Relaxed point defects in Fe7Pt6 (R-3m)

Each is one defect in a periodic cell, named by the atoms that it adds and removes. Nearby atoms may have rearranged, and its site needn't be the most stable one. Unless it was free, the lattice is the bulk crystal's, which may come from another functional.

One interstitial H atom (Fe21HPt18, net moment 66.5 μB), relaxed in r2SCAN with the lattice free:
40
Lattice="0 8.3915 0.0065 -7.2755 -20.9787 -0.0164 0 -11.1819 8.6937" pbc="T T T"
Pt -7.26 -18.195 0.308
Pt -4.836 -14.002 0.306
Pt -2.412 -1.415 0.311
Fe -7.25 -22.397 1.98
Fe -6.058 -16.091 1.983
Fe -6.047 -11.898 1.985
Fe -3.626 -11.902 1.989
Fe -4.837 -9.808 1.999
Fe -3.613 -7.696 1.998
Fe -2.41 -5.614 2.01
Fe -1.187 -3.512 2
Fe -1.2 0.698 2.007
Pt -2.367 -9.804 3.044
Pt -7.256 -18.194 3.058
Pt -4.836 -13.998 3.055
Pt -4.884 -16.698 4.341
Pt -4.884 -11.292 4.326
H -3.946 -9.799 4.337
Pt -2.403 -6.994 4.332
Pt -2.403 -4.213 4.348
Pt -0.013 -2.787 4.334
Pt -0.013 -0.029 4.352
Pt -7.256 -26.579 5.597
Pt -4.836 -13.992 5.612
Pt -2.367 -9.795 5.63
Fe -6.047 -24.484 6.676
Fe -7.25 -22.376 6.674
Fe -6.058 -20.291 6.678
Fe -4.837 -18.182 6.668
Fe -3.626 -16.088 6.678
Fe -2.41 -13.985 6.664
Fe -3.613 -11.903 6.676
Fe -1.2 -11.906 6.674
Fe -1.187 -7.695 6.68
Pt -7.26 -26.578 8.346
Pt -4.836 -22.38 8.355
Pt -2.412 -9.792 8.369
Fe -7.266 -23.782 8.677
Fe -4.829 -19.586 8.681
Fe -2.408 -15.39 8.684

One interstitial C atom (CFe56Pt48, net moment 176.7 μB), relaxed in r2SCAN with the lattice free:
105
Lattice="-4.8345 -8.403 0.0032 -9.6944 0.0147 0.0032 -19.3662 -11.1811 -17.3617" pbc="T T T"
Pt -29.057 -16.768 -17.051
Pt -24.207 -16.772 -17.074
Pt -26.638 -12.561 -17.061
Pt -21.792 -12.57 -17.065
Fe -26.634 -16.775 -15.365
Fe -21.781 -16.781 -15.376
Fe -27.851 -14.661 -15.37
Fe -25.419 -14.665 -15.363
Fe -23.005 -14.666 -15.375
Fe -20.571 -14.671 -15.363
Fe -24.216 -12.573 -15.37
Fe -19.368 -12.582 -15.372
Fe -25.433 -10.457 -15.372
Fe -23.004 -10.462 -15.367
Fe -20.591 -10.467 -15.386
Fe -18.15 -10.47 -15.384
Pt -29.053 -16.761 -14.3
Pt -24.207 -16.774 -14.329
Pt -26.639 -12.561 -14.312
Pt -21.791 -12.569 -14.315
Pt -24.213 -13.969 -13.06
Pt -19.352 -13.991 -13.053
Pt -19.369 -11.163 -13.066
Pt -21.801 -9.773 -13.064
Pt -16.944 -9.772 -13.066
Pt -26.646 -15.365 -13.024
Pt -21.791 -15.376 -13.038
Pt -24.223 -11.17 -13.031
Pt -21.804 -12.563 -11.772
Pt -16.939 -12.597 -11.77
Pt -19.373 -8.365 -11.794
Pt -14.533 -8.365 -11.76
Fe -19.351 -12.541 -10.804
Fe -21.783 -8.372 -10.757
Fe -25.435 -14.667 -10.74
Fe -22.996 -14.683 -10.735
Fe -20.601 -14.65 -10.736
Fe -24.215 -12.568 -10.709
Fe -23.023 -10.48 -10.711
Fe -20.576 -10.472 -10.738
Fe -18.168 -10.46 -10.74
Fe -15.746 -10.507 -10.734
Fe -16.948 -8.367 -10.719
Fe -18.169 -14.679 -10.607
Pt -19.267 -8.364 -9.052
Pt -16.996 -12.581 -9.007
Pt -21.852 -12.508 -8.998
Pt -14.564 -8.613 -9.022
Fe -24.182 -13.985 -8.702
Fe -19.566 -13.638 -8.697
Fe -21.787 -9.791 -8.697
Fe -16.957 -9.814 -8.692
C -13.825 -6.804 -8.7
Pt -19.401 -11.093 -8.397
Pt -11.89 -7.069 -8.378
Pt -16.931 -6.932 -8.391
Pt -14.588 -11.275 -8.346
Fe -14.529 -6.965 -6.791
Fe -16.946 -11.19 -6.659
Fe -12.108 -11.195 -6.659
Fe -18.168 -9.077 -6.685
Fe -15.741 -9.07 -6.655
Fe -10.877 -9.08 -6.687
Fe -9.659 -6.992 -6.667
Fe -10.911 -4.882 -6.682
Fe -8.488 -4.871 -6.661
Fe -13.338 -4.844 -6.662
Fe -13.323 -9.099 -6.641
Fe -15.789 -4.873 -6.593
Pt -19.378 -11.162 -5.622
Pt -14.534 -11.183 -5.603
Pt -16.946 -6.989 -5.627
Pt -12.12 -6.972 -5.64
Pt -14.53 -8.37 -4.371
Pt -9.68 -8.386 -4.367
Pt -12.113 -4.177 -4.36
Pt -16.956 -9.779 -4.335
Pt -12.101 -9.785 -4.334
Pt -14.533 -5.597 -4.344
Pt -9.696 -5.587 -4.335
Pt -7.279 -4.183 -4.335
Pt -12.118 -6.983 -3.094
Pt -7.268 -6.989 -3.086
Pt -9.695 -2.784 -3.068
Pt -4.85 -2.788 -3.086
Fe -15.75 -9.083 -2.031
Fe -13.316 -9.085 -2.029
Fe -10.903 -9.088 -2.031
Fe -8.469 -9.093 -2.028
Fe -14.538 -6.974 -2.025
Fe -9.692 -6.981 -2.025
Fe -13.334 -4.881 -2.035
Fe -10.902 -4.889 -2.022
Fe -8.488 -4.892 -2.017
Fe -6.051 -4.893 -2.029
Fe -12.121 -2.771 -2.022
Fe -7.271 -2.777 -2.015
Pt -12.11 -6.983 -0.343
Pt -7.268 -6.99 -0.336
Pt -9.697 -2.783 -0.324
Pt -4.849 -2.787 -0.336
Fe -14.533 -8.385 -0.021
Fe -9.686 -8.389 -0.016
Fe -12.116 -4.179 -0.016
Fe -7.265 -4.189 -0.012

One interstitial N atom (Fe56NPt48, net moment 177.6 μB), relaxed in r2SCAN with the lattice free:
105
Lattice="4.8604 8.3942 -0.0002 4.8604 -8.3942 0.0002 0 22.3854 -17.3687" pbc="T T T"
Pt 4.861 16.785 -17.065
Pt 2.428 20.981 -17.074
Pt 7.292 20.981 -17.06
Pt 4.857 25.183 -17.049
Fe 4.857 12.577 -15.381
Fe 3.637 14.69 -15.369
Fe 6.081 14.691 -15.383
Fe 2.428 16.778 -15.361
Fe 7.291 16.78 -15.365
Fe 1.206 18.882 -15.374
Fe 3.65 18.884 -15.376
Fe 6.071 18.887 -15.369
Fe 8.511 18.883 -15.37
Fe 4.859 20.976 -15.362
Fe 3.639 23.085 -15.363
Fe 6.078 23.082 -15.37
Pt 4.859 16.783 -14.316
Pt 2.427 20.981 -14.331
Pt 7.291 20.981 -14.311
Pt 4.86 25.174 -14.297
Pt 4.858 11.182 -13.061
Pt 4.865 13.977 -13.064
Pt 2.409 15.379 -13.054
Pt 7.284 15.393 -13.062
Pt 4.862 19.581 -13.064
Pt 2.429 18.189 -13.042
Pt 7.292 18.191 -13.028
Pt 4.869 22.39 -13.023
Pt 2.412 12.589 -11.765
Pt 7.289 12.583 -11.795
Pt 4.881 16.789 -11.774
Pt 4.878 8.38 -11.748
Fe 3.66 14.651 -10.806
Fe 8.484 14.668 -10.755
Fe 3.628 10.507 -10.722
Fe 6.081 10.482 -10.715
Fe 4.875 12.586 -10.734
Fe 6.065 14.68 -10.735
Fe 2.477 16.799 -10.749
Fe 7.288 16.803 -10.708
Fe 3.633 18.888 -10.742
Fe 6.075 18.882 -10.711
Fe 4.868 20.988 -10.747
Fe 1.212 14.701 -10.581
Pt 7.227 12.493 -9.053
Pt 4.656 8.58 -9.017
Pt 2.46 12.616 -8.999
Pt 4.941 16.798 -9
N 5.862 6.992 -8.695
Fe 4.827 11.219 -8.683
Fe 2.828 15.386 -8.695
Fe 7.275 15.386 -8.695
Fe 4.827 19.554 -8.707
Pt 4.656 5.404 -8.373
Pt 7.321 9.763 -8.391
Pt 4.941 13.975 -8.39
Pt 2.367 9.886 -8.337
Fe 6.072 7.678 -6.809
Fe 4.875 1.398 -6.655
Fe 3.628 3.478 -6.667
Fe 6.081 3.502 -6.674
Fe 2.428 5.576 -6.681
Fe 1.205 7.699 -6.654
Fe 6.075 11.891 -6.679
Fe 7.337 5.58 -6.641
Fe 3.623 7.711 -6.635
Fe 8.52 7.727 -6.584
Fe 4.868 9.785 -6.643
Fe 3.633 11.885 -6.647
Pt 4.878 5.604 -5.642
Pt 2.428 9.796 -5.595
Pt 7.272 9.789 -5.625
Pt 4.881 13.984 -5.616
Pt 2.432 4.188 -4.362
Pt 4.869 8.383 -4.366
Pt 4.865 0.007 -4.325
Pt 4.858 2.802 -4.328
Pt 7.289 4.19 -4.348
Pt 2.424 6.985 -4.328
Pt 7.27 7 -4.336
Pt 4.862 11.191 -4.326
Pt 4.859 -2.799 -3.073
Pt 2.431 1.397 -3.078
Pt 7.288 1.397 -3.058
Pt 4.86 5.599 -3.093
Fe 3.637 -0.706 -2.02
Fe 6.081 -0.707 -2.006
Fe 4.857 1.407 -2.008
Fe 1.21 3.492 -2.021
Fe 3.65 3.496 -2.019
Fe 6.067 3.497 -2.015
Fe 8.511 3.494 -2.014
Fe 2.431 5.598 -2.025
Fe 7.288 5.601 -2.029
Fe 3.639 7.688 -2.027
Fe 6.078 7.691 -2.02
Fe 4.859 9.796 -2.028
Pt 4.861 -2.801 -0.325
Pt 2.432 1.398 -0.329
Pt 7.289 1.398 -0.315
Pt 4.857 5.59 -0.341
Fe 4.854 -0.005 -0.003
Fe 2.428 4.194 -0.011
Fe 7.288 4.194 -0.011
Fe 4.854 8.393 -0.018

One interstitial O atom (Fe56OPt48, net moment 179 μB), relaxed in r2SCAN with the lattice free:
105
Lattice="4.86 8.4074 0.011 4.86 -8.4074 -0.0109 0 22.3973 -17.3475" pbc="T T T"
Pt 4.862 16.789 -17.052
Pt 2.428 20.989 -17.063
Pt 7.294 20.989 -17.047
Pt 4.857 25.201 -17.022
Fe 4.857 12.573 -15.376
Fe 3.64 14.688 -15.358
Fe 6.082 14.692 -15.371
Fe 1.206 18.886 -15.36
Fe 3.651 18.888 -15.361
Fe 6.073 18.89 -15.353
Fe 8.511 18.886 -15.353
Fe 2.428 16.78 -15.347
Fe 7.294 16.783 -15.348
Fe 4.861 20.984 -15.347
Fe 3.641 23.098 -15.34
Fe 6.079 23.093 -15.346
Pt 4.86 16.784 -14.303
Pt 2.428 20.989 -14.322
Pt 7.292 20.987 -14.297
Pt 4.861 25.187 -14.265
Pt 4.857 11.175 -13.058
Pt 4.871 13.974 -13.056
Pt 4.863 19.584 -13.055
Pt 2.415 15.379 -13.047
Pt 7.287 15.394 -13.046
Pt 2.424 18.193 -13.031
Pt 7.296 18.193 -13.008
Pt 4.867 22.397 -13.01
Pt 2.424 12.575 -11.76
Pt 7.292 12.578 -11.798
Pt 4.886 16.791 -11.76
Pt 4.881 8.35 -11.728
Fe 3.667 14.655 -10.801
Fe 3.623 10.508 -10.709
Fe 6.077 10.477 -10.708
Fe 4.879 12.587 -10.733
Fe 6.073 14.679 -10.719
Fe 8.487 14.654 -10.732
Fe 2.474 16.806 -10.743
Fe 7.293 16.804 -10.686
Fe 3.626 18.892 -10.736
Fe 6.071 18.886 -10.697
Fe 4.868 20.985 -10.74
Fe 1.223 14.666 -10.602
Pt 7.184 12.482 -9.065
Pt 4.623 8.703 -9.015
Pt 2.445 12.637 -8.984
Pt 4.94 16.81 -8.987
Fe 2.443 6.992 -8.69
O 5.849 6.992 -8.69
Fe 4.806 11.259 -8.665
Fe 2.851 15.399 -8.679
Fe 4.806 19.538 -8.692
Pt 4.623 5.28 -8.364
Pt 7.305 9.754 -8.385
Pt 4.94 13.988 -8.371
Pt 2.324 9.908 -8.303
Fe 6.083 7.725 -6.766
Fe 3.623 3.475 -6.67
Fe 6.077 3.506 -6.671
Fe 2.433 5.587 -6.682
Fe 6.071 11.912 -6.66
Fe 4.879 1.396 -6.646
Fe 7.334 5.585 -6.625
Fe 1.213 7.711 -6.65
Fe 3.627 7.737 -6.636
Fe 8.527 7.736 -6.567
Fe 4.868 9.813 -6.617
Fe 3.626 11.906 -6.621
Pt 4.881 5.633 -5.652
Pt 2.432 9.813 -5.57
Pt 7.284 9.815 -5.609
Pt 4.886 14.007 -5.598
Pt 2.436 4.198 -4.36
Pt 4.871 0.01 -4.324
Pt 4.857 2.809 -4.321
Pt 7.284 4.198 -4.338
Pt 2.427 6.997 -4.322
Pt 7.275 7.012 -4.322
Pt 4.867 8.401 -4.348
Pt 4.863 11.214 -4.303
Pt 4.86 -2.801 -3.077
Pt 2.432 1.404 -3.072
Pt 4.861 5.611 -3.092
Pt 7.288 1.402 -3.046
Fe 3.64 -0.705 -2.022
Fe 6.082 -0.708 -2.009
Fe 4.857 1.411 -2.003
Fe 1.213 3.5 -2.016
Fe 3.651 3.504 -2.015
Fe 6.066 3.505 -2.009
Fe 8.511 3.502 -2.007
Fe 2.434 5.608 -2.02
Fe 7.288 5.61 -2.022
Fe 3.641 7.699 -2.017
Fe 6.079 7.704 -2.011
Fe 4.86 9.814 -2.01
Pt 4.862 -2.805 -0.328
Pt 2.434 1.401 -0.322
Pt 7.288 1.401 -0.306
Pt 4.857 5.597 -0.336
Fe 4.856 -0.005 -0.004
Fe 2.429 4.2 -0.005
Fe 7.288 4.2 -0.005
Fe 4.856 8.405 -0.006

One interstitial He atom (Fe56HePt48, net moment 178.1 μB), relaxed in r2SCAN with the lattice free:
105
Lattice="4.8448 8.3881 0.0119 4.864 -8.3991 -0.0319 0.0104 22.3375 -17.3437" pbc="T T T"
Fe 0.094 22.358 -17.336
Pt 4.836 16.725 -17.053
Pt 5.176 24.83 -17.091
Pt 7.346 20.808 -17.025
Pt 2.518 21.079 -16.991
He 3.763 26.494 -16.808
Fe 2.43 16.75 -15.37
Fe 3.64 23.087 -15.358
Fe 4.857 12.566 -15.348
Fe 3.663 14.664 -15.35
Fe 6.096 14.666 -15.334
Fe 7.216 16.761 -15.276
Fe 1.192 18.887 -15.331
Fe 3.617 18.88 -15.316
Fe 4.825 20.96 -15.299
Fe 6.093 23.035 -15.332
Fe 6.001 18.886 -15.248
Fe 8.419 18.951 -15.187
Pt 4.809 16.755 -14.277
Pt 2.408 20.972 -14.252
Pt 7.248 21.018 -14.253
Pt 4.826 25.18 -14.332
Pt 4.871 11.185 -13.003
Pt 4.854 13.974 -12.998
Pt 2.425 15.373 -13.032
Pt 7.282 15.355 -13.017
Pt 2.408 18.162 -12.997
Pt 4.822 19.574 -12.981
Pt 4.839 22.38 -12.988
Pt 7.253 18.163 -12.947
Pt 4.85 8.383 -11.802
Pt 2.423 12.572 -11.727
Pt 7.277 12.571 -11.74
Pt 4.847 16.774 -11.733
Fe 3.64 10.468 -10.684
Fe 6.074 10.459 -10.692
Fe 4.854 12.579 -10.678
Fe 1.203 14.676 -10.693
Fe 3.641 14.67 -10.681
Fe 6.058 14.666 -10.683
Fe 8.502 14.666 -10.693
Fe 2.415 16.774 -10.687
Fe 7.279 16.765 -10.676
Fe 3.619 18.861 -10.664
Fe 6.06 18.861 -10.655
Fe 4.842 20.976 -10.661
Pt 4.861 8.368 -9.037
Pt 2.428 12.569 -8.981
Pt 7.279 12.564 -8.993
Pt 4.848 16.762 -8.983
Fe 4.864 2.774 -8.698
Fe 4.859 11.167 -8.679
Fe 2.426 15.364 -8.671
Fe 7.28 15.356 -8.675
Pt 4.866 5.575 -8.384
Pt 2.437 9.763 -8.367
Pt 7.283 9.758 -8.371
Pt 4.855 13.965 -8.347
Fe 4.871 1.359 -6.696
Fe 3.648 3.47 -6.693
Fe 6.089 3.47 -6.69
Fe 2.438 5.562 -6.676
Fe 7.295 5.558 -6.683
Fe 1.218 7.668 -6.676
Fe 3.659 7.667 -6.686
Fe 6.073 7.665 -6.691
Fe 8.51 7.66 -6.684
Fe 4.864 9.753 -6.684
Fe 3.641 11.868 -6.669
Fe 6.077 11.861 -6.667
Pt 4.869 5.563 -5.633
Pt 2.439 9.76 -5.627
Pt 7.29 9.753 -5.619
Pt 4.86 13.955 -5.593
Pt 4.883 -0.045 -4.392
Pt 4.866 2.766 -4.368
Pt 2.451 4.164 -4.376
Pt 7.3 4.166 -4.375
Pt 4.87 8.356 -4.37
Pt 2.45 6.965 -4.341
Pt 7.296 6.96 -4.343
Pt 4.853 11.154 -4.346
Pt 4.88 -2.828 -3.087
Pt 2.446 1.353 -3.082
Pt 7.302 1.365 -3.122
Pt 4.853 5.536 -3.09
Fe 6.127 -0.742 -2.055
Fe 4.878 1.361 -2.091
Fe 1.206 3.452 -2.094
Fe 6.067 3.451 -2.063
Fe 3.675 -0.735 -2.037
Fe 3.648 3.437 -2.009
Fe 8.506 3.448 -2.038
Fe 2.454 5.561 -2.034
Fe 7.305 5.572 -2.02
Fe 3.665 7.649 -2.01
Fe 6.104 7.671 -2.041
Fe 4.864 9.763 -2.023
Pt 7.454 1.212 -0.397
Pt 5.083 5.782 -0.405
Pt 4.786 -2.779 -0.305
Pt 2.49 1.541 -0.303
Fe 2.441 -4.203 -0.022
Fe 6.957 -4.171 -0.04
Fe 4.924 -0.067 -0.035

One interstitial P atom (Fe56PPt48, net moment 177.2 μB), relaxed in r2SCAN with the lattice free:
105
Lattice="9.726 0.0127 0.0032 4.852 -8.4293 0.0032 19.4316 -11.2189 -17.382" pbc="T T T"
Pt 24.299 -16.828 -17.09
Pt 29.146 -16.833 -17.099
Pt 21.87 -12.635 -17.106
Pt 26.739 -12.598 -17.112
Fe 23.06 -14.721 -15.454
Fe 19.455 -12.622 -15.466
Fe 25.551 -10.494 -15.463
Fe 18.281 -10.405 -15.455
Fe 26.758 -16.879 -15.444
Fe 21.863 -16.828 -15.392
Fe 20.609 -14.766 -15.402
Fe 27.949 -14.733 -15.385
Fe 24.309 -12.636 -15.399
Fe 23.079 -10.561 -15.403
Fe 20.672 -10.502 -15.397
Fe 25.517 -14.737 -15.325
Pt 29.195 -16.931 -14.354
Pt 21.78 -12.641 -14.362
Pt 26.854 -12.442 -14.413
Pt 24.307 -16.821 -14.324
Pt 19.395 -13.968 -13.051
Pt 23.79 -13.99 -13.053
Pt 19.433 -11.179 -13.052
Pt 21.904 -10.056 -13.055
Pt 17.054 -9.805 -13.052
Pt 27.018 -15.854 -13.045
Pt 21.642 -15.533 -13.046
P 25.949 -13.979 -13.049
Pt 24.383 -11.22 -13.05
Pt 19.456 -8.393 -11.777
Pt 21.769 -12.643 -11.744
Pt 17.101 -12.439 -11.688
Pt 14.613 -8.503 -11.742
Fe 25.508 -14.732 -10.773
Fe 20.617 -14.768 -10.698
Fe 18.206 -14.74 -10.702
Fe 23.032 -14.728 -10.654
Fe 24.295 -12.623 -10.713
Fe 23.085 -10.567 -10.699
Fe 20.672 -10.512 -10.709
Fe 17.02 -8.393 -10.707
Fe 19.439 -12.594 -10.638
Fe 15.793 -10.508 -10.639
Fe 18.299 -10.416 -10.649
Fe 21.898 -8.422 -10.646
Pt 17.023 -12.617 -8.988
Pt 21.879 -12.637 -8.999
Pt 14.574 -8.422 -8.998
Pt 19.454 -8.403 -9.011
Fe 14.603 -14.045 -8.701
Fe 12.158 -9.844 -8.677
Fe 17.018 -9.799 -8.668
Fe 14.582 -5.611 -8.684
Pt 14.576 -11.241 -8.374
Pt 19.463 -11.204 -8.357
Pt 12.143 -7 -8.396
Pt 17.008 -7.016 -8.373
Fe 12.152 -11.243 -6.673
Fe 17.015 -11.23 -6.67
Fe 10.934 -9.119 -6.675
Fe 13.372 -9.121 -6.672
Fe 15.793 -9.118 -6.666
Fe 18.241 -9.112 -6.671
Fe 9.722 -7.024 -6.683
Fe 14.585 -7.018 -6.682
Fe 8.507 -4.913 -6.681
Fe 10.946 -4.903 -6.682
Fe 13.369 -4.898 -6.673
Fe 15.812 -4.899 -6.682
Pt 14.582 -11.233 -5.629
Pt 19.447 -11.224 -5.618
Pt 12.156 -7.013 -5.642
Pt 17.018 -7.008 -5.629
Pt 9.722 -8.421 -4.368
Pt 14.582 -8.414 -4.371
Pt 9.725 -5.614 -4.351
Pt 14.592 -5.604 -4.351
Pt 7.295 -4.211 -4.371
Pt 12.157 -4.203 -4.372
Pt 12.153 -9.829 -4.347
Pt 17.02 -9.821 -4.344
Pt 7.293 -7.021 -3.09
Pt 12.154 -7.013 -3.098
Pt 4.869 -2.805 -3.08
Pt 9.726 -2.801 -3.09
Fe 8.501 -9.133 -2.037
Fe 10.945 -9.126 -2.046
Fe 13.364 -9.123 -2.046
Fe 15.804 -9.125 -2.05
Fe 9.723 -7.011 -2.037
Fe 14.585 -7.001 -2.045
Fe 6.076 -4.918 -2.039
Fe 8.511 -4.915 -2.041
Fe 10.933 -4.911 -2.046
Fe 13.382 -4.904 -2.044
Fe 7.3 -2.798 -2.04
Fe 12.16 -2.794 -2.047
Pt 12.163 -6.99 -0.359
Pt 7.291 -7.034 -0.346
Pt 4.886 -2.81 -0.326
Pt 9.722 -2.81 -0.345
Fe 9.721 -8.433 -0.035
Fe 14.602 -8.405 -0.047
Fe 7.281 -4.189 -0.018
Fe 12.142 -4.206 -0.042
